Relaxed structures from a DFT study of CHCHCHCH adsorbed on Mo(110)

They can include metastable forms and reference structures, such as a clean host or a free molecule. Learned potentials proposed many of the starting structures, and made any amorphous part.

A slab (C4H4Mo64), relaxed in rev-vdW-DF2 with the first 32 atoms held:
72
Lattice="10.9074 0 0 -3.6358 10.2836 0 0 0 22.5" pbc="T T F"
Mo 0 0 6
Mo 2.727 0 6
Mo 5.454 0 6
Mo 8.181 0 6
Mo -0.909 2.571 6
Mo 1.818 2.571 6
Mo 4.545 2.571 6
Mo 7.272 2.571 6
Mo -1.818 5.142 6
Mo 0.909 5.142 6
Mo 3.636 5.142 6
Mo 6.363 5.142 6
Mo -2.727 7.713 6
Mo 0 7.713 6
Mo 2.727 7.713 6
Mo 5.454 7.713 6
Mo 0.909 1.285 8.226
Mo 3.636 1.285 8.226
Mo 6.363 1.285 8.226
Mo 9.089 1.285 8.226
Mo 0 3.856 8.226
Mo 2.727 3.856 8.226
Mo 5.454 3.856 8.226
Mo 8.181 3.856 8.226
Mo -0.909 6.427 8.226
Mo 1.818 6.427 8.226
Mo 4.545 6.427 8.226
Mo 7.272 6.427 8.226
Mo -1.818 8.998 8.226
Mo 0.909 8.998 8.226
Mo 3.636 8.998 8.226
Mo 6.363 8.998 8.226
Mo -0.893 2.588 10.444
Mo 1.822 2.573 10.449
Mo -1.796 5.162 10.437
Mo 2.726 7.692 10.443
Mo 1.816 10.253 10.441
Mo 2.723 0.001 10.459
Mo 8.16 0.004 10.491
Mo 10.893 0.012 10.477
Mo 4.552 2.562 10.475
Mo 7.292 2.56 10.494
Mo 0.918 5.142 10.466
Mo 3.64 5.139 10.456
Mo 6.373 5.133 10.467
Mo -0.004 7.708 10.468
Mo 5.447 7.711 10.461
Mo 8.175 7.714 10.456
Mo 0.879 1.285 12.615
Mo 3.61 1.288 12.6
Mo 0.038 3.841 12.592
Mo 2.726 3.847 12.609
Mo 8.175 3.835 12.617
Mo -0.923 6.405 12.579
Mo 1.83 6.434 12.593
Mo 4.556 6.435 12.601
Mo 7.267 6.427 12.603
Mo 6.437 8.943 12.593
Mo -1.807 8.993 12.614
Mo 0.905 8.994 12.571
Mo 6.274 1.255 12.704
Mo 5.416 3.891 12.65
Mo 3.671 9.008 12.651
Mo 9.173 1.285 12.781
C 6.752 2.932 14.088
C 7.628 0.268 14.164
H 4.025 9.516 14.644
C 8.045 2.615 14.707
H 6.059 3.539 14.744
C 8.386 1.227 14.904
H 8.53 3.332 15.386
H 9.101 0.949 15.686

A slab (C4H4Mo64), relaxed in rev-vdW-DF2 with the first 32 atoms held:
72
Lattice="10.9074 0 0 -3.6358 10.2836 0 0 0 22.5" pbc="T T F"
Mo 0 0 6
Mo 2.727 0 6
Mo 5.454 0 6
Mo 8.181 0 6
Mo -0.909 2.571 6
Mo 1.818 2.571 6
Mo 4.545 2.571 6
Mo 7.272 2.571 6
Mo -1.818 5.142 6
Mo 0.909 5.142 6
Mo 3.636 5.142 6
Mo 6.363 5.142 6
Mo -2.727 7.713 6
Mo 0 7.713 6
Mo 2.727 7.713 6
Mo 5.454 7.713 6
Mo 0.909 1.285 8.226
Mo 3.636 1.285 8.226
Mo 6.363 1.285 8.226
Mo 9.089 1.285 8.226
Mo 0 3.856 8.226
Mo 2.727 3.856 8.226
Mo 5.454 3.856 8.226
Mo 8.181 3.856 8.226
Mo -0.909 6.427 8.226
Mo 1.818 6.427 8.226
Mo 4.545 6.427 8.226
Mo 7.272 6.427 8.226
Mo -1.818 8.998 8.226
Mo 0.909 8.998 8.226
Mo 3.636 8.998 8.226
Mo 6.363 8.998 8.226
Mo 8.181 0 10.441
Mo 10.884 0.004 10.425
Mo 1.841 10.28 10.425
Mo 2.727 0 10.489
Mo -0.911 2.58 10.455
Mo 1.832 2.565 10.496
Mo 4.554 2.581 10.459
Mo 7.275 2.579 10.456
Mo -1.811 5.143 10.456
Mo 0.909 5.142 10.486
Mo 3.629 5.141 10.456
Mo 6.363 5.142 10.472
Mo -0.014 7.718 10.496
Mo 2.729 7.704 10.455
Mo 5.45 7.704 10.456
Mo 8.172 7.703 10.459
Mo 6.388 1.274 12.592
Mo 9.11 1.295 12.598
Mo 5.449 3.843 12.581
Mo 8.202 3.884 12.614
Mo -0.085 3.958 12.613
Mo 1.902 6.325 12.613
Mo 4.523 6.398 12.615
Mo 7.275 6.44 12.581
Mo 3.616 8.987 12.598
Mo 6.336 9.01 12.592
Mo 3.778 1.212 12.671
Mo 0.805 1.308 12.662
Mo 2.695 3.74 12.696
Mo -0.877 6.543 12.695
Mo 1.013 8.975 12.663
Mo -1.96 9.071 12.67
C 2.324 1.978 14.102
C -0.507 8.305 14.102
C 2.082 0.514 14.342
C -0.264 9.768 14.343
H 2.238 2.624 14.994
H -0.422 7.659 14.994
H 1.555 0.31 15.287
H 0.262 9.974 15.287
